Relaxed point defects in CdSiAs2 (I-42d)

Each is one defect in a periodic cell, named by the atoms that it adds and removes. Nearby atoms may have rearranged, and its site needn't be the most stable one. Unless it was free, the lattice is the bulk crystal's, which may come from another functional.

One As vacancy (As23Cd12Si12, charge +3), relaxed in r2SCAN:
47
Lattice="-8.8786 2.9595 -5.4671 -2.9595 8.8786 5.4671 2.9595 8.8786 -5.4671" pbc="T T T"
Cd -5.92 8.748 -8.243
Cd -6.208 15.011 -7.961
Si -2.742 11.386 -7.812
As -7.346 12.994 -6.857
As -7.567 7.172 -6.777
As -4.517 10.453 -6.761
Si -5.694 6.345 -5.843
Cd -8.842 14.749 -5.519
Si -5.937 17.73 -5.469
Cd -2.856 8.786 -5.376
Si -5.886 11.844 -5.412
Si 0.037 11.849 -5.415
Cd -2.944 14.8 -5.43
As -7.169 10.407 -4.073
As -1.186 10.361 -4.069
As -4.612 13.296 -4.091
As -7.133 16.221 -4.128
As 1.22 7.309 -4.033
As -4.712 7.361 -4.035
Cd -8.925 11.875 -2.756
Si -5.845 14.794 -2.777
Cd -2.933 5.828 -2.748
Si -0.005 8.84 -2.734
Si -5.953 8.92 -2.746
Cd -2.922 11.817 -2.699
As -1.47 1.77 -1.367
As -7.372 7.63 -1.357
As -1.554 7.647 -1.423
As -4.478 10.15 -1.372
As -1.436 13.546 -1.372
As -7.406 13.603 -1.446
As -4.39 16.044 -1.394
As -4.445 4.163 -1.321
As -10.333 10.157 -1.349
Cd -0.281 17.57 -0.189
Cd -0.038 6.093 0.02
Si -3.001 8.892 -0.04
Cd -5.903 11.92 -0.039
Si -2.939 14.764 -0.039
As -1.724 4.545 1.329
As -1.713 10.349 1.301
As -7.678 10.434 1.294
As -4.188 13.309 1.334
As -4.218 7.436 1.363
Si -2.958 11.798 2.642
Si -2.977 5.972 2.74
Cd -5.922 8.946 2.7

One As vacancy (As23Cd12Si12, charge -3), loosely relaxed in r2SCAN:
47
Lattice="-8.8786 2.9595 -5.4671 -2.9595 8.8786 5.4671 2.9595 8.8786 -5.4671" pbc="T T T"
Cd -5.968 9.082 -8.457
Si -3.099 11.725 -8.304
Cd -6.076 14.673 -8.276
As -7.391 7.309 -7.095
As -4.447 10.448 -6.781
As -7.5 12.992 -6.747
Si -6.084 5.901 -5.704
Si -5.958 11.735 -5.49
Si 0.027 11.774 -5.46
Cd -2.964 8.742 -5.423
Cd -8.887 14.798 -5.406
Cd -7.595 4.289 -4.443
As 1.259 7.635 -4.376
As -4.802 7.279 -4.18
As -4.662 13.263 -4.202
As -7.223 10.319 -4.063
As -1.279 10.33 -4.071
As -7.12 16.279 -4.122
Cd -3.066 5.859 -2.767
Si -5.964 8.774 -2.787
Si -0.034 8.804 -2.762
Si -5.868 14.757 -2.823
Cd -8.997 11.796 -2.657
Cd -3.007 11.821 -2.728
Si -0.009 14.859 -2.675
As -4.449 4.026 -1.45
As -7.439 7.496 -1.453
As -7.408 13.6 -1.483
As -1.539 7.557 -1.391
As -4.512 10.066 -1.384
As -1.497 13.54 -1.366
As -4.394 16.015 -1.421
As -1.218 1.628 -1.083
As -10.456 10.176 -1.143
Cd -5.829 5.841 -0.096
Si -8.836 8.825 -0.065
Cd -0.01 5.822 -0.015
Si -2.998 8.853 -0.027
Cd -6.046 11.835 -0.037
Si -2.947 14.81 0.01
As -4.264 13.303 1.31
As -1.802 4.469 1.421
As -4.245 7.407 1.374
As -7.617 10.244 1.386
As -1.791 10.358 1.359
Si -3.057 11.844 2.738
Cd -5.79 8.994 2.874

One As vacancy (As23Cd12Si12, charge +1), loosely relaxed in r2SCAN:
47
Lattice="-8.8786 2.9595 -5.4671 -2.9595 8.8786 5.4671 2.9595 8.8786 -5.4671" pbc="T T T"
Cd -5.866 8.825 -8.123
Cd -6.116 14.948 -8.081
As -4.425 10.641 -6.865
As -7.388 13.056 -6.855
As -7.382 7.093 -6.794
Cd -8.834 8.888 -5.529
Cd -2.945 8.857 -5.487
Si -5.903 11.836 -5.474
Cd -8.861 14.789 -5.455
Si -5.901 17.74 -5.464
Si -5.982 5.785 -5.359
Cd -2.941 14.773 -5.419
As -4.725 7.384 -4.142
As -7.155 10.362 -4.117
As -1.229 10.361 -4.131
As -4.691 13.308 -4.077
As -7.14 16.261 -4.087
As 1.241 7.324 -4.014
Si -5.948 3.024 -2.811
Cd -2.978 5.951 -2.757
Si -5.909 8.882 -2.763
Si -0.01 8.87 -2.751
Cd -8.842 11.873 -2.752
Cd -2.941 11.838 -2.741
Si -5.924 14.785 -2.701
As -1.456 1.743 -1.351
As -4.456 4.224 -1.403
As -7.361 7.609 -1.375
As -1.479 7.637 -1.384
As -10.307 10.144 -1.358
As -4.424 10.116 -1.386
As -1.451 13.548 -1.369
As -4.416 16.038 -1.362
As -7.409 13.537 -1.319
Cd -0.162 17.62 -0.094
Si -2.97 2.971 -0.026
Si -2.957 8.88 -0.021
Cd -5.885 11.829 -0.023
Si -2.947 14.767 -0.003
As -1.746 4.51 1.296
As -7.649 10.392 1.347
As -4.208 7.432 1.375
As -1.713 10.35 1.356
As -4.197 13.316 1.378
Si -2.966 5.962 2.744
Cd -5.927 8.919 2.732
Si -2.932 11.836 2.718

One As vacancy (As23Cd12Si12, charge -1), loosely relaxed in r2SCAN:
47
Lattice="-8.8786 2.9595 -5.4671 -2.9595 8.8786 5.4671 2.9595 8.8786 -5.4671" pbc="T T T"
Cd -5.964 9.081 -8.472
Si -3.195 11.717 -8.212
Cd -6.173 14.874 -8.049
As -7.384 7.319 -7.101
As -7.436 12.962 -6.834
As -4.471 10.401 -6.728
Si -6.117 5.932 -5.69
Si -5.94 11.732 -5.468
Si -0.009 11.782 -5.484
Cd -2.943 8.714 -5.396
Cd -8.88 14.766 -5.45
Cd -7.592 3.944 -4.785
As 1.254 7.609 -4.392
As -4.814 7.266 -4.163
As -4.699 13.278 -4.157
As -7.23 10.321 -4.073
As -1.288 10.351 -4.083
As -7.146 16.268 -4.128
Cd -3.04 5.856 -2.791
Si -5.944 8.809 -2.796
Si -0.04 8.803 -2.818
Si -5.923 14.765 -2.783
Cd -8.969 11.786 -2.691
Cd -3.016 11.827 -2.725
As -4.482 4.065 -1.467
As -7.372 7.552 -1.388
As -1.536 7.583 -1.428
As -4.513 10.088 -1.372
As -1.468 13.528 -1.388
As -7.448 13.575 -1.438
As -4.409 15.997 -1.409
As -1.231 1.657 -1.092
As -10.419 10.22 -1.121
Cd 0.016 5.887 -0.089
Cd -5.832 5.823 -0.021
Si -8.844 8.848 -0.021
Si -2.984 8.863 -0.039
Cd -6.042 11.831 -0.012
Si -2.937 14.779 -0.011
As -1.765 4.49 1.326
As -4.241 13.285 1.311
As -4.21 7.405 1.383
As -1.761 10.344 1.357
As -7.646 10.3 1.459
Si -3.017 11.849 2.734
Si -2.936 5.999 2.819
Cd -5.781 8.945 2.898

One As vacancy (As23Cd12Si12, charge +2, atomic moments summing to 0.4 μB), relaxed in r2SCAN:
47
Lattice="-8.8786 2.9595 -5.4671 -2.9595 8.8786 5.4671 2.9595 8.8786 -5.4671" pbc="T T T"
Cd -5.856 8.854 -8.204
Si -2.991 11.73 -8.086
Cd -6.149 14.961 -7.997
As -7.511 7.2 -6.848
As -7.363 13.003 -6.842
As -4.427 10.486 -6.726
Si -5.745 6.252 -5.774
Cd -8.84 14.771 -5.495
Si -5.902 17.746 -5.459
Cd -2.847 8.804 -5.403
Si -5.888 11.806 -5.445
Cd -2.915 14.779 -5.424
As -4.706 7.363 -4.057
As -7.173 10.384 -4.079
As -1.199 10.368 -4.074
As -4.651 13.296 -4.103
As -7.137 16.25 -4.116
As 1.214 7.311 -4.031
Cd -8.907 11.871 -2.755
Si -5.869 14.797 -2.769
Cd -2.952 5.841 -2.723
Si -5.944 8.903 -2.746
Si -0.007 8.851 -2.736
Cd -2.946 11.83 -2.716
As -4.46 4.171 -1.351
As -7.356 7.612 -1.35
As -1.531 7.641 -1.409
As -4.464 10.137 -1.372
As -1.439 13.541 -1.374
As -7.397 13.576 -1.412
As -4.396 16.026 -1.382
As -1.456 1.749 -1.349
As -10.317 10.141 -1.35
Cd -0.229 17.575 -0.146
Si -2.95 2.966 0.014
Cd -0.026 6.032 0.01
Si -2.99 8.881 -0.03
Cd -5.944 11.847 0.003
Si -2.946 14.749 -0.026
As -1.723 4.502 1.327
As -1.71 10.349 1.31
As -4.206 13.293 1.34
As -4.208 7.432 1.385
As -7.671 10.394 1.369
Si -2.961 5.956 2.74
Cd -5.928 8.927 2.723
Si -2.961 11.797 2.658

One As vacancy (As23Cd12Si12, charge -2, atomic moments summing to 0.4 μB), loosely relaxed in r2SCAN:
47
Lattice="-8.8786 2.9595 -5.4671 -2.9595 8.8786 5.4671 2.9595 8.8786 -5.4671" pbc="T T T"
Cd -5.965 9.093 -8.481
Si -3.136 11.701 -8.237
Cd -6.073 14.714 -8.226
As -7.387 7.327 -7.109
As -7.471 12.981 -6.792
As -4.465 10.416 -6.749
Si -6.081 5.948 -5.712
Si -5.958 11.733 -5.477
Si 0.004 11.78 -5.476
Cd -2.943 8.732 -5.406
Cd -8.889 14.782 -5.428
Cd -7.543 4.215 -4.509
As 1.251 7.628 -4.391
As -4.793 7.284 -4.171
As -4.684 13.265 -4.176
As -7.233 10.319 -4.064
As -1.284 10.344 -4.074
As -7.139 16.271 -4.126
Cd -3.052 5.853 -2.777
Si -5.957 8.792 -2.791
Si -0.041 8.802 -2.786
Si -5.899 14.761 -2.807
Cd -8.999 11.78 -2.663
Cd -3.015 11.82 -2.723
Si 0.01 14.853 -2.67
As -4.474 4.047 -1.456
As -7.433 13.587 -1.468
As -7.418 7.522 -1.434
As -1.542 7.568 -1.407
As -4.516 10.073 -1.374
As -1.487 13.531 -1.378
As -4.405 16.005 -1.419
As -1.232 1.65 -1.092
As -10.454 10.182 -1.13
Cd -5.847 5.838 -0.062
Cd 0 5.853 -0.049
Si -8.845 8.832 -0.047
Si -2.993 8.854 -0.03
Cd -6.045 11.838 -0.026
Si -2.945 14.797 -0.003
As -4.253 13.294 1.309
As -1.777 4.465 1.369
As -4.23 7.395 1.375
As -7.624 10.266 1.42
As -1.777 10.348 1.36
Si -3.037 11.849 2.736
Cd -5.78 8.964 2.882

One As vacancy (As23Cd12Si12, charge -4, atomic moments summing to 0.5 μB), loosely relaxed in r2SCAN:
47
Lattice="-8.8786 2.9595 -5.4671 -2.9595 8.8786 5.4671 2.9595 8.8786 -5.4671" pbc="T T T"
Cd -5.989 9.009 -8.379
Si -3.19 11.756 -8.341
As -7.437 7.285 -6.999
As -7.361 13.05 -6.893
As -4.46 10.441 -6.77
Si -6.224 5.838 -5.54
Si -5.963 11.753 -5.501
Cd -8.812 14.775 -5.5
Cd -2.989 8.721 -5.405
Cd -7.738 3.865 -4.754
As 1.259 7.568 -4.329
As -4.656 13.283 -4.217
As -4.844 7.277 -4.133
As -7.237 10.343 -4.06
As -1.267 10.314 -4.104
As -7.126 16.287 -4.115
Cd -8.717 5.81 -3.094
Si -5.965 8.818 -2.752
Si -0.01 8.821 -2.765
Cd -2.969 11.85 -2.761
Si -5.875 14.753 -2.809
Cd -3.084 5.853 -2.727
Cd -8.955 11.841 -2.615
As -4.489 3.994 -1.465
As -7.47 7.575 -1.43
As -1.534 7.593 -1.383
As -4.493 10.118 -1.379
As -1.48 13.563 -1.362
As -7.439 13.674 -1.415
As -4.397 16.004 -1.407
As -1.209 1.591 -1.136
As -10.464 10.33 -1.032
Cd -5.833 5.864 -0.141
Si -2.915 2.901 -0.028
Cd -0.081 5.829 0.04
Si -8.852 8.91 0
Si -2.996 8.879 -0.018
Cd -6.085 11.849 -0.038
Si -2.962 14.78 0.028
As -1.738 10.374 1.332
As -4.278 13.283 1.338
As -4.231 7.397 1.356
As -1.831 4.437 1.47
As -7.61 10.271 1.468
Si -3.028 11.831 2.734
Si -2.925 6.015 2.815
Cd -5.784 8.946 2.873

One Cd vacancy (As24Cd11Si12, charge -2), loosely relaxed in r2SCAN:
47
Lattice="-8.8786 2.9595 -5.4671 -2.9595 8.8786 5.4671 2.9595 8.8786 -5.4671" pbc="T T T"
Cd -5.999 9 -8.351
As -7.36 7.205 -6.889
As -4.453 10.602 -6.873
As -7.406 13.084 -6.863
Si -5.95 5.906 -5.479
Cd -2.952 8.89 -5.505
Si -5.946 11.83 -5.496
Cd -8.869 14.789 -5.451
Cd -8.866 8.852 -5.449
As -7.224 4.262 -4.347
As 1.295 7.58 -4.323
As -4.688 7.404 -4.127
As -7.186 10.382 -4.058
As -1.259 10.378 -4.101
As -4.693 13.317 -4.124
As -7.149 16.287 -4.091
Cd -8.807 5.796 -2.895
Si -5.937 2.989 -2.809
Si 0.006 8.848 -2.795
Cd -2.967 5.928 -2.744
Si -5.926 8.864 -2.746
Cd -2.98 11.847 -2.731
Si -5.921 14.791 -2.741
Si 0.046 14.807 -2.671
Cd -8.997 11.77 -2.602
As -4.452 4.206 -1.386
As -7.419 7.59 -1.425
As -1.467 7.629 -1.37
As -4.449 10.108 -1.351
As -1.491 13.544 -1.36
As -7.407 13.555 -1.376
As -4.417 16.024 -1.373
As -1.307 1.663 -1.143
As -10.508 10.184 -1.131
Si -2.948 2.947 -0.046
Cd -5.899 5.944 0.006
Si -8.882 8.874 -0.04
Si -2.95 8.87 0.006
Cd -5.947 11.834 0.033
Si -2.937 14.814 0.032
As -1.734 4.43 1.383
As -4.181 7.398 1.405
As -7.61 10.297 1.417
As -1.727 10.359 1.393
As -4.195 13.311 1.38
Si -2.996 11.826 2.787
Cd -5.797 8.955 2.874

One Cd vacancy (As24Cd11Si12, charge -1, atomic moments summing to 0.5 μB), loosely relaxed in r2SCAN:
47
Lattice="-8.8786 2.9595 -5.4671 -2.9595 8.8786 5.4671 2.9595 8.8786 -5.4671" pbc="T T T"
Cd -5.973 8.992 -8.345
As -7.356 7.219 -6.885
As -4.463 10.601 -6.857
As -7.404 13.093 -6.853
Si -5.934 5.908 -5.485
Cd -2.961 8.873 -5.505
Si -5.954 11.837 -5.479
Si -0.009 11.84 -5.465
Cd -8.862 8.856 -5.443
Cd -8.869 14.794 -5.448
As -7.233 4.275 -4.369
As 1.314 7.596 -4.321
As -4.695 7.406 -4.118
As -7.191 10.382 -4.051
As -1.27 10.363 -4.096
As -4.688 13.313 -4.119
As -7.146 16.281 -4.089
Cd -8.804 5.795 -2.873
Si -5.955 2.984 -2.789
Si 0.013 8.852 -2.777
Cd -2.959 5.946 -2.743
Si -5.933 8.87 -2.74
Cd -2.99 11.844 -2.721
Si -5.922 14.782 -2.741
Si 0.053 14.802 -2.669
Cd -8.998 11.766 -2.605
As -4.437 4.206 -1.399
As -7.416 7.59 -1.415
As -1.458 7.627 -1.365
As -7.407 13.545 -1.384
As -1.483 13.539 -1.365
As -4.426 16.018 -1.367
As -4.45 10.106 -1.349
As -1.392 1.677 -1.22
As -10.505 10.182 -1.134
Cd -5.901 5.937 0.008
Si -8.885 8.864 -0.032
Si -2.944 8.873 -0.001
Cd -5.93 11.849 0.021
Si -2.917 14.815 0.03
As -1.716 4.428 1.395
As -4.163 7.387 1.392
As -7.618 10.33 1.397
As -1.716 10.352 1.39
As -4.195 13.323 1.387
Cd -5.839 8.895 2.807
Si -2.961 11.831 2.78

One Si vacancy (As24Cd12Si11, charge -4), loosely relaxed in r2SCAN:
47
Lattice="-8.8786 2.9595 -5.4671 -2.9595 8.8786 5.4671 2.9595 8.8786 -5.4671" pbc="T T T"
Cd -5.895 11.826 -10.852
Si -2.937 11.717 -8.209
Cd -5.786 9.035 -8.082
Cd -6.059 14.64 -8.046
As -7.387 7.198 -6.833
As -4.522 10.896 -6.752
As -7.359 12.845 -6.659
Cd -3.135 9.011 -5.62
Cd -8.796 14.738 -5.586
Si -5.926 5.897 -5.488
Si -0.027 11.852 -5.474
Si -5.899 17.702 -5.48
Cd -8.786 8.96 -5.299
Cd -3.05 14.637 -5.275
As -6.907 10.414 -4.225
As -1.324 10.381 -4.156
As -4.969 13.21 -4.229
As -7.116 4.437 -4.054
As -4.703 7.395 -4.117
As -7.173 16.3 -4.065
As 1.197 7.441 -4.02
Cd -8.736 11.714 -2.878
Cd -3.095 11.98 -2.882
Si -6.053 8.834 -2.768
Si -5.825 14.794 -2.776
Cd -2.968 5.953 -2.734
Si -0.031 9.031 -2.688
Si 0.007 14.79 -2.719
Cd -2.962 17.745 -2.728
As -4.435 4.207 -1.392
As -1.464 7.633 -1.357
As -10.325 10.128 -1.363
As -4.429 10.058 -1.445
As -7.402 13.58 -1.428
As -1.504 13.563 -1.361
As -1.463 1.718 -1.348
As -7.4 7.513 -1.317
As -4.472 16.096 -1.291
Cd -5.86 11.855 -0.131
Si -2.971 8.872 -0.024
Si -2.948 14.855 0.017
As -7.559 10.352 1.27
As -1.707 4.424 1.388
As -4.201 7.367 1.36
As -1.708 10.343 1.369
As -4.187 13.32 1.358
Si -2.931 11.837 2.733

One Si vacancy (As24Cd12Si11, charge -3, atomic moments summing to 0.5 μB), loosely relaxed in r2SCAN:
47
Lattice="-8.8786 2.9595 -5.4671 -2.9595 8.8786 5.4671 2.9595 8.8786 -5.4671" pbc="T T T"
Cd -5.891 11.832 -10.876
Si -2.952 11.752 -8.223
Cd -5.827 8.992 -8.11
Cd -6.023 14.68 -8.077
As -7.396 7.193 -6.826
As -4.568 10.875 -6.79
As -7.319 12.866 -6.699
Cd -3.131 9.015 -5.559
Si -5.92 5.901 -5.494
Cd -8.802 14.744 -5.507
Si -5.898 17.713 -5.478
Cd -8.792 8.948 -5.298
Cd -3.054 14.628 -5.274
As -6.915 10.431 -4.237
As -4.988 13.21 -4.222
As -7.131 4.451 -4.07
As -4.705 7.4 -4.114
As 1.215 7.423 -4.054
As -1.302 10.406 -4.129
As -7.156 16.298 -4.062
Cd -8.738 11.708 -2.866
Cd -3.101 11.996 -2.865
Si -6.04 8.85 -2.765
Si -5.83 14.795 -2.757
Cd -2.965 5.945 -2.738
Si -0.012 8.968 -2.704
Si 0.005 14.79 -2.714
As -1.461 1.716 -1.36
As -4.443 4.213 -1.388
As -1.462 7.622 -1.355
As -10.325 10.124 -1.361
As -4.425 10.069 -1.445
As -1.496 13.55 -1.353
As -7.402 13.574 -1.422
As -7.387 7.532 -1.311
As -4.469 16.111 -1.295
Cd -5.867 11.849 -0.117
Si -2.974 2.974 -0.016
Si -2.972 8.866 -0.026
Si -2.959 14.842 0.01
As -7.572 10.355 1.29
As -1.71 4.428 1.388
As -4.203 7.36 1.355
As -1.711 10.323 1.376
As -4.19 13.316 1.357
Cd -5.912 8.867 2.73
Si -2.929 11.837 2.729

One interstitial As atom (As25Cd12Si12, charge +1), relaxed in r2SCAN:
49
Lattice="-8.8786 2.9595 -5.4671 -2.9595 8.8786 5.4671 2.9595 8.8786 -5.4671" pbc="T T T"
Cd -4.818 8.983 -8.027
As -7.415 13.122 -6.802
As -7.848 7.046 -6.667
As -4.104 10.868 -6.602
Si -5.98 5.94 -5.577
Si -0.023 11.797 -5.502
Si -5.938 11.864 -5.491
Cd -2.838 8.792 -5.413
Cd -8.883 20.569 -5.377
As -6.898 16.152 -4.305
As -7.17 4.443 -4.159
As -4.713 7.407 -4.223
As -1.228 10.343 -4.066
As -7.158 10.373 -4.145
As -4.619 13.244 -4.119
As 1.07 7.325 -4.016
As -10.004 16.945 -3.236
Si -5.819 3.054 -2.812
Cd -8.895 5.915 -2.773
Cd -2.962 5.991 -2.82
Si -5.904 8.876 -2.83
Cd -8.966 11.798 -2.79
Si -5.846 14.725 -2.811
Si -0.066 14.766 -2.755
Cd -3.068 17.688 -2.816
Cd -2.956 11.785 -2.714
Si -0.047 8.913 -2.634
As -7.336 7.613 -1.487
As -7.503 13.607 -1.536
As -4.335 4.252 -1.431
As -1.589 7.691 -1.371
As -10.38 10.068 -1.391
As -4.512 10.138 -1.392
As -1.517 13.539 -1.372
As -4.465 15.972 -1.407
As -1.607 1.499 -1.311
Cd -5.917 5.876 -0.06
Si -8.769 8.871 -0.148
Cd -6.044 11.899 -0.146
Si -3.073 8.899 -0.01
Si -3.067 14.705 -0.015
Cd -0.18 6.085 0.119
Cd -0.072 11.883 0.065
As -4.25 7.37 1.344
As -7.629 10.376 1.284
As -4.346 13.243 1.339
As -1.779 4.409 1.371
As -1.816 10.346 1.361
Si -3.205 11.672 2.738

One interstitial As atom (As25Cd12Si12, charge +3), loosely relaxed in r2SCAN:
49
Lattice="-8.8786 2.9595 -5.4671 -2.9595 8.8786 5.4671 2.9595 8.8786 -5.4671" pbc="T T T"
As -6.543 13.664 -9.4
Cd -5.838 8.867 -8.28
Si -2.942 11.841 -8.108
Cd -6.299 15.378 -7.22
As -7.336 7.188 -6.927
As -7.439 12.949 -6.853
As -4.4 10.539 -6.842
Si -5.902 5.966 -5.558
Cd -2.931 8.787 -5.498
Cd -8.755 8.855 -5.5
Si -5.837 11.785 -5.488
Cd -2.827 14.773 -5.32
As -7.088 4.263 -4.292
As -7.056 16.289 -4.184
As 1.226 7.32 -4.13
As -4.684 7.369 -4.117
As -1.25 10.326 -4.142
As -7.125 10.372 -4.117
As -4.658 13.312 -4.133
Cd -2.937 5.911 -2.798
Si -0.068 8.788 -2.815
Si -5.838 8.918 -2.788
Cd -2.937 11.831 -2.781
Cd -8.791 11.93 -2.8
Si -5.886 14.789 -2.769
As -10.124 10.052 -1.471
As -4.411 4.251 -1.362
As -1.457 7.552 -1.371
As -4.368 10.123 -1.386
As -1.447 13.531 -1.415
As -7.349 13.562 -1.37
As -4.385 16.029 -1.428
As -1.327 1.738 -1.332
As -7.141 7.762 -1.192
Cd 0.03 17.378 -0.189
Si -2.992 2.903 -0.085
Si -2.898 8.858 -0.051
Si -2.955 14.75 -0.071
Cd -5.853 11.832 -0.046
Cd -0.024 11.86 0.006
Si -8.703 8.979 0.092
As -1.672 4.385 1.286
As -1.681 10.344 1.325
As -4.178 13.308 1.329
As -4.044 7.39 1.419
As -7.544 10.476 1.465
Si -2.89 11.86 2.652
Si -2.867 5.877 2.775
Cd -5.816 8.881 2.77

One interstitial As atom (As25Cd12Si12, charge -1), loosely relaxed in r2SCAN:
49
Lattice="-8.8786 2.9595 -5.4671 -2.9595 8.8786 5.4671 2.9595 8.8786 -5.4671" pbc="T T T"
Cd -5.925 8.851 -8.253
Si -2.983 11.772 -8.19
As -7.336 7.093 -6.856
As -4.455 10.542 -6.838
As -7.343 13.103 -6.832
Si -5.861 5.885 -5.52
Cd -2.859 8.922 -5.467
Si -5.88 11.841 -5.48
Si -5.908 17.69 -5.475
Cd -2.968 14.849 -5.37
As -4.677 7.44 -4.199
As 1.393 7.485 -4.216
As -7.115 10.312 -4.162
As -7.083 4.428 -4.113
As -1.138 10.378 -4.088
As -4.641 13.283 -4.056
As -7.133 16.21 -4.103
As -1.003 5.308 -3.155
Cd -8.848 5.909 -2.79
Si -5.896 8.839 -2.793
Si 0.11 8.867 -2.773
Cd -8.764 11.724 -2.762
Cd -2.87 11.841 -2.681
Si -5.874 14.773 -2.712
Cd -2.865 17.663 -2.689
Cd -3.402 5.91 -2.625
As -1.445 1.772 -1.482
As -1.492 7.687 -1.461
As -7.367 7.607 -1.393
As -10.279 10.1 -1.364
As -4.427 10.069 -1.399
As -7.381 13.532 -1.398
As -1.388 13.642 -1.404
As -4.404 16.005 -1.313
As -4.567 4.101 -1.23
Cd 0.047 5.955 -0.181
Cd -11.747 11.942 -0.119
Si -2.892 2.95 -0.043
Si -2.868 8.908 0.001
Cd -6.181 11.688 -0.047
Cd -0.037 11.811 -0.023
Si -2.969 14.775 0.123
As -3.773 12.509 0.401
As -1.614 4.463 1.257
As -4.083 7.385 1.345
As -7.661 10.225 1.461
As -1.591 10.257 1.462
Si -2.944 11.91 2.584
Si -2.829 5.89 2.678

One interstitial As atom (As25Cd12Si12, charge -3), loosely relaxed in r2SCAN:
49
Lattice="-8.8786 2.9595 -5.4671 -2.9595 8.8786 5.4671 2.9595 8.8786 -5.4671" pbc="T T T"
Cd -5.799 9.409 -8.146
As -7.338 13.164 -6.932
As -4.209 10.64 -6.631
As -8.167 6.452 -5.812
Cd -8.659 8.974 -5.745
Cd -2.73 8.698 -5.516
Si -0.017 11.804 -5.466
Si -5.864 11.942 -5.537
Cd -8.822 14.786 -5.481
Si -5.961 5.824 -5.4
As -7.127 16.521 -4.262
As -4.679 7.405 -4.198
As 1.218 7.632 -4.172
As -7.122 10.453 -4.202
As -4.785 13.466 -4.114
As -1.334 10.437 -4.042
As -7.047 4.289 -3.944
As -9.907 16.051 -3.163
Cd -8.927 6.054 -3.023
Si -5.903 8.907 -2.868
Cd -9 11.904 -2.941
Cd -2.993 5.938 -2.796
Si -0.109 14.827 -2.78
Si -6.019 15.034 -2.787
Si -5.752 2.827 -2.733
Si -0.045 8.97 -2.741
Cd -3.089 11.965 -2.73
Cd -3.229 17.581 -2.681
As -1.683 1.572 -1.458
As -7.378 7.658 -1.544
As -10.354 10.161 -1.482
As -7.536 13.635 -1.539
As -4.381 4.176 -1.391
As -1.495 7.634 -1.437
As -4.476 10.103 -1.426
As -1.45 13.519 -1.386
As -4.401 15.743 -1.302
Si -8.761 8.966 -0.164
Cd -5.936 12.007 -0.185
Cd -5.969 5.877 -0.116
Cd -11.754 11.958 -0.105
Si -3.072 8.764 -0.05
Si -2.276 14.273 0.722
As -1.846 4.631 1.228
As -1.922 10.322 1.22
As -7.481 10.373 1.232
As -4.359 7.373 1.342
As -4.268 13.255 1.431
Si -2.994 11.824 2.847

One interstitial As atom (As25Cd12Si12, charge +2, atomic moments summing to 0.6 μB), relaxed in r2SCAN:
49
Lattice="-8.8786 2.9595 -5.4671 -2.9595 8.8786 5.4671 2.9595 8.8786 -5.4671" pbc="T T T"
As -6.372 13.567 -9.067
Cd -5.878 8.797 -8.184
Si -2.92 11.726 -8.09
As -7.329 12.94 -6.868
As -7.385 7.113 -6.81
As -4.384 10.459 -6.782
Si -5.904 5.915 -5.45
Cd -8.728 8.973 -5.547
Si 0.058 11.718 -5.51
Si -5.794 11.766 -5.452
Cd -8.75 14.82 -5.549
Cd -2.891 8.759 -5.404
Cd -2.838 14.7 -5.387
As -7.025 4.109 -4.246
As 1.245 7.257 -4.09
As -1.174 10.299 -4.098
As -7.102 10.393 -4.054
As -4.648 13.311 -4.093
As -7.102 16.257 -4.104
As -4.688 7.364 -4.042
Cd -8.903 7.143 -2.861
Si -0.004 8.758 -2.762
Cd -2.866 11.856 -2.801
Cd -2.966 5.85 -2.741
Si -5.808 8.95 -2.703
Cd -8.838 11.92 -2.745
Si -5.892 14.778 -2.718
Cd -2.999 17.78 -2.721
As -10.234 10.05 -1.479
As -1.381 1.656 -1.412
As -1.489 7.58 -1.388
As -4.31 10.184 -1.388
As -1.432 13.532 -1.383
As -4.387 15.995 -1.367
As -4.391 4.121 -1.341
As -7.358 13.542 -1.318
As -7.158 7.746 -1.188
Cd -0.073 17.456 -0.188
Si -2.903 8.891 -0.025
Cd -5.85 11.806 -0.01
Si -2.956 14.708 -0.019
Si -8.82 8.898 0.057
As -1.98 4.741 1.048
As -1.621 10.381 1.286
As -4.214 7.502 1.38
As -7.607 10.398 1.382
As -4.182 13.274 1.38
Si -3.032 5.989 2.726
Si -2.896 11.801 2.679

One interstitial As atom (As25Cd12Si12, charge -2, atomic moments summing to 0.5 μB), relaxed in r2SCAN:
49
Lattice="-8.8786 2.9595 -5.4671 -2.9595 8.8786 5.4671 2.9595 8.8786 -5.4671" pbc="T T T"
Cd -5.945 8.854 -8.23
Si -2.988 11.766 -8.186
As -7.315 7.053 -6.842
As -4.457 10.543 -6.822
As -7.353 13.108 -6.83
Si -5.847 5.851 -5.526
Si -5.895 11.843 -5.476
Si -5.928 17.675 -5.467
Cd -2.869 8.902 -5.45
Cd -2.961 14.872 -5.384
As -4.7 7.41 -4.201
As 1.363 7.473 -4.212
As -7.15 10.287 -4.215
As -7.09 4.413 -4.114
As -1.146 10.392 -4.09
As -4.638 13.295 -4.066
As -7.147 16.203 -4.073
As -0.905 5.334 -3.046
Cd -8.876 5.91 -2.816
Si -5.939 8.82 -2.819
Si 0.089 8.871 -2.769
Cd -3.337 5.902 -2.668
Cd -8.715 11.711 -2.73
Cd -2.852 11.879 -2.665
Si -5.865 14.772 -2.698
Cd -2.857 17.654 -2.672
As -1.447 1.783 -1.478
As -1.544 7.749 -1.455
As -4.455 10.108 -1.451
As -7.407 7.594 -1.402
As -10.277 10.113 -1.356
As -7.332 13.5 -1.367
As -1.351 13.667 -1.4
As -4.563 4.122 -1.254
As -4.389 15.991 -1.289
Cd 0.017 5.956 -0.283
Si -2.904 2.96 -0.052
Cd -11.779 11.936 -0.108
Si -2.871 9.023 -0.007
Cd -6.132 11.66 -0.013
Cd -0.055 11.794 0.007
Si -3.002 14.703 0.165
As -3.672 12.398 0.305
As -1.617 4.49 1.229
As -4.073 7.429 1.313
As -7.664 10.214 1.468
As -1.582 10.247 1.533
Si -2.97 11.946 2.565
Si -2.824 5.924 2.657
